Relaxed surfaces of Ni3RhPt2 (P2/m)

Miller indices refer to the conventional cell with roughly a = 4.5 Å, b = 2.7 Å, c = 6.5 Å, beta = 86.7°. A slab's termination, or an adsorbate's site, needn't be the most stable one. Unless it was free, the lattice is the bulk crystal's, which may come from another functional.

A (001) slab (6 Ni, 4 Pt and 2 Rh atoms, net moment 9.4 μB), relaxed in r2SCAN:
12
Lattice="2.6847 0 0 0 4.4731 0 0 0 25.065" pbc="T T F"
Pt 1.342 0.613 7.178
Ni 0 2.874 7.218
Ni 0 0.004 9.288
Rh 1.342 2.232 9.32
Pt 1.342 3.87 11.412
Ni 0 1.638 11.462
Ni 0 3.205 13.603
Pt 1.342 0.973 13.653
Rh 1.342 2.612 15.745
Ni 0 0.367 15.777
Ni 0 1.969 17.847
Pt 1.342 4.23 17.887

A (001) slab with O added as an adsorbate (24 Ni, 1 O, 16 Pt and 8 Rh atoms, net moment 37.4 μB), relaxed in r2SCAN with the first 24 atoms held:
49
Lattice="5.3694 4.4731 0 -5.3694 4.4731 0 0 0 25.065" pbc="T T F"
Pt -4.027 5.087 5.928
Pt -1.342 5.087 5.928
Pt 1.342 5.087 5.928
Pt 4.027 5.087 5.928
Ni -2.685 2.874 5.968
Ni 0 2.874 5.968
Ni 2.685 2.874 5.968
Ni 0 7.347 5.968
Ni 0 0.004 8.038
Ni -2.685 4.477 8.038
Ni 0 4.477 8.038
Ni 2.685 4.477 8.038
Rh -1.342 2.232 8.07
Rh 1.342 2.232 8.07
Rh -1.342 6.705 8.07
Rh 1.342 6.705 8.07
Ni 0 1.638 10.212
Pt -4.027 3.87 10.162
Pt -1.342 3.87 10.162
Pt 1.342 3.87 10.162
Pt 4.027 3.87 10.162
Ni -2.685 6.111 10.212
Ni 0 6.111 10.212
Ni 2.685 6.111 10.212
Ni -2.683 3.211 12.372
Ni -0.002 3.211 12.372
Ni 2.692 3.211 12.354
Pt -1.342 5.448 12.383
Pt -4.028 5.455 12.4
Pt 1.343 5.455 12.4
Pt 4.027 5.451 12.403
Ni -0.008 7.684 12.354
Ni -0.001 0.363 14.514
Rh -1.342 2.596 14.516
Rh 1.336 2.603 14.511
Ni -2.681 4.838 14.504
Ni -0.003 4.838 14.504
Ni 2.686 4.836 14.514
Rh -1.342 7.084 14.507
Rh 1.349 7.076 14.511
Pt -4.006 4.249 16.615
Pt 1.322 4.249 16.615
Pt -1.342 4.306 16.605
Ni -2.694 6.464 16.592
Ni 0.009 6.464 16.592
Ni 0.06 2.03 16.702
Pt 4.027 4.159 16.656
Ni 2.624 6.503 16.702
O -1.342 1.426 17.737

A (001) slab with O added as an adsorbate (24 Ni, 1 O, 16 Pt and 8 Rh atoms, net moment 37.4 μB), relaxed in r2SCAN with the first 24 atoms held:
49
Lattice="5.3694 4.4731 0 -5.3694 4.4731 0 0 0 25.065" pbc="T T F"
Pt -4.027 5.087 5.928
Pt -1.342 5.087 5.928
Pt 1.342 5.087 5.928
Pt 4.027 5.087 5.928
Ni -2.685 2.874 5.968
Ni 0 2.874 5.968
Ni 2.685 2.874 5.968
Ni 0 7.347 5.968
Ni 0 0.004 8.038
Ni -2.685 4.477 8.038
Ni 0 4.477 8.038
Ni 2.685 4.477 8.038
Rh -1.342 2.232 8.07
Rh 1.342 2.232 8.07
Rh -1.342 6.705 8.07
Rh 1.342 6.705 8.07
Ni 0 1.638 10.212
Pt -4.027 3.87 10.162
Pt -1.342 3.87 10.162
Pt 1.342 3.87 10.162
Pt 4.027 3.87 10.162
Ni -2.685 6.111 10.212
Ni 0 6.111 10.212
Ni 2.685 6.111 10.212
Ni -2.681 3.204 12.354
Ni 0.002 3.205 12.359
Ni 2.688 3.205 12.359
Pt -1.339 5.443 12.4
Pt 4.029 5.443 12.4
Pt -4.024 5.451 12.401
Pt 1.345 5.452 12.394
Ni 0.001 7.677 12.354
Ni 0.003 0.365 14.505
Rh -1.322 2.604 14.51
Rh 1.346 2.608 14.494
Ni -2.681 4.838 14.505
Ni 0.022 4.838 14.525
Ni 2.67 4.838 14.525
Rh -1.355 7.077 14.511
Rh 1.346 7.075 14.489
Pt -4.023 4.207 16.602
Pt -1.361 4.262 16.607
Pt 4.054 4.262 16.608
Ni 0.001 6.465 16.589
Ni 2.692 6.465 16.589
Ni -0.043 1.972 16.694
Pt 1.346 4.338 16.686
Ni -2.634 6.445 16.694
O 1.346 2.6 17.744
